Relaxed structures from a DFT study of these cases:
- rutile TiO2 with 2 Al for Ti and 2 interstitial Li in 8 formula units; lowest arrangement found, stress-free
- anatase TiO2 with 2 Al for Ti and 2 interstitial Li in 8 formula units; lowest arrangement found, stress-free

They can include metastable forms, forms that only their symmetry keeps from distorting, and reference structures, such as a clean host or a free molecule. Many lattices were held, and may come from another functional. Learned potentials proposed many of the starting structures, and made any amorphous part.

A crystal, started in the rutile structure (AlLiTi3O8), loosely relaxed in PBEsol with the lattice free:
{"group": "Ima2", "cell": {"a": 6.474, "b": 6.851, "c": 11.563}, "sites": [["Al", "4b", 0.25, 0.7301, 0.8828], ["Li", "4a", 0, 0, 0.9405], ["O", "4b", 0.25, 0.5574, 0.76], ["O", "4b", 0.25, 0.5576, 0.2695], ["O", "4b", 0.25, 0.562, 0.0081], ["O", "4b", 0.25, 0.57, 0.5062], ["O", "8c", 0.0519, 0.2469, 0.3869], ["O", "8c", 0.0556, 0.2416, 0.6352], ["Ti", "4b", 0.25, 0.1949, 0.5106], ["Ti", "4b", 0.25, 0.212, 0.7612], ["Ti", "4b", 0.25, 0.7194, 0.6389]]}

A crystal, started in the rutile structure (AlLiTi3O8), loosely relaxed in PBEsol with the lattice free:
{"group": "C2/m", "cell": {"a": 9.537, "b": 11.39, "c": 6.441, "beta": 130.45}, "sites": [["Al", "4e", 0.25, 0.25, 0], ["Li", "4h", 0, 0.1386, 0.5], ["O", "4i", 0.2106, 0.5, 0.6515], ["O", "4i", 0.2405, 0, 0.6814], ["O", "8j", 0.0621, 0.368, 0.832], ["O", "8j", 0.0847, 0.1264, 0.8542], ["O", "8j", 0.2228, 0.2455, 0.6678], ["Ti", "4i", 0.2304, 0, 0.9949], ["Ti", "8j", 0.1801, 0.3712, 0.4298]]}

A crystal, started in the rutile structure (AlLiTi3O8), loosely relaxed in PBEsol with the lattice free:
{"group": "Ima2", "cell": {"a": 6.422, "b": 6.711, "c": 11.652}, "sites": [["Al", "4b", 0.25, 0.2207, 0.0048], ["Li", "4a", 0, 0, 0.5919], ["O", "4b", 0.25, 0.5445, 0.7641], ["O", "4b", 0.25, 0.5487, 0.0075], ["O", "4b", 0.25, 0.5568, 0.5034], ["O", "4b", 0.25, 0.5602, 0.2443], ["O", "8c", 0.0549, 0.2411, 0.8829], ["O", "8c", 0.0561, 0.2384, 0.1279], ["Ti", "4b", 0.25, 0.2199, 0.7609], ["Ti", "4b", 0.25, 0.7033, 0.6404], ["Ti", "4b", 0.25, 0.7318, 0.8916]]}

A crystal, started in the rutile structure (AlLiTi3O8), relaxed in PBEsol with the lattice free:
{"group": "C2", "cell": {"a": 9.271, "b": 11.53, "c": 6.566, "beta": 133.65}, "sites": [["Al", "4c", 0.241, 0.4992, 0.5151], ["Li", "2a", 0, 0.5964, 0], ["Li", "2b", 0, 0.9764, 0.5], ["O", "4c", 0.058, 0.376, 0.3248], ["O", "4c", 0.0603, 0.1162, 0.3214], ["O", "4c", 0.0607, 0.6228, 0.3281], ["O", "4c", 0.0628, 0.8798, 0.3289], ["O", "4c", 0.2315, 0.2513, 0.1787], ["O", "4c", 0.232, 0.5013, 0.1762], ["O", "4c", 0.2366, 0.7452, 0.1797], ["O", "4c", 0.2398, 0.9975, 0.1852], ["Ti", "4c", 0.208, 0.1246, 0.9745], ["Ti", "4c", 0.2124, 0.375, 0.9577], ["Ti", "4c", 0.2206, 0.752, 0.4699]]}

A crystal, started in the rutile structure (AlLiTi3O8), relaxed in r2SCAN+rVV10 with the lattice free:
{"group": "C2", "cell": {"a": 9.202, "b": 11.555, "c": 6.559, "beta": 133.88}, "sites": [["Al", "4c", 0.2401, 0.4988, 0.514], ["Li", "2a", 0, 0.5983, 0], ["Li", "2b", 0, 0.9815, 0.5], ["O", "4c", 0.0578, 0.3757, 0.3261], ["O", "4c", 0.0584, 0.6221, 0.327], ["O", "4c", 0.0603, 0.1155, 0.3234], ["O", "4c", 0.0605, 0.8801, 0.3287], ["O", "4c", 0.23, 0.5011, 0.1745], ["O", "4c", 0.2306, 0.251, 0.1789], ["O", "4c", 0.2331, 0.7447, 0.1766], ["O", "4c", 0.2383, 0.997, 0.1853], ["Ti", "4c", 0.2118, 0.1243, 0.9804], ["Ti", "4c", 0.217, 0.375, 0.963], ["Ti", "4c", 0.2212, 0.7519, 0.4697]]}

A crystal, started in the rutile structure (AlLiTi3O8), relaxed in LDA with the lattice free:
{"group": "C2", "cell": {"a": 9.087, "b": 11.468, "c": 6.506, "beta": 134.0}, "sites": [["Al", "4c", 0.238, 0.4982, 0.5088], ["Li", "2a", 0, 0.6038, 0], ["Li", "2b", 0, 0.9881, 0.5], ["O", "4c", 0.0551, 0.622, 0.3257], ["O", "4c", 0.0564, 0.3733, 0.325], ["O", "4c", 0.0575, 0.8801, 0.328], ["O", "4c", 0.0601, 0.1158, 0.3248], ["O", "4c", 0.2274, 0.5009, 0.1735], ["O", "4c", 0.2293, 0.7438, 0.173], ["O", "4c", 0.231, 0.2506, 0.1807], ["O", "4c", 0.2373, 0.9959, 0.1849], ["Ti", "4c", 0.2157, 0.1242, 0.9866], ["Ti", "4c", 0.2226, 0.7519, 0.4694], ["Ti", "4c", 0.223, 0.3745, 0.9708]]}
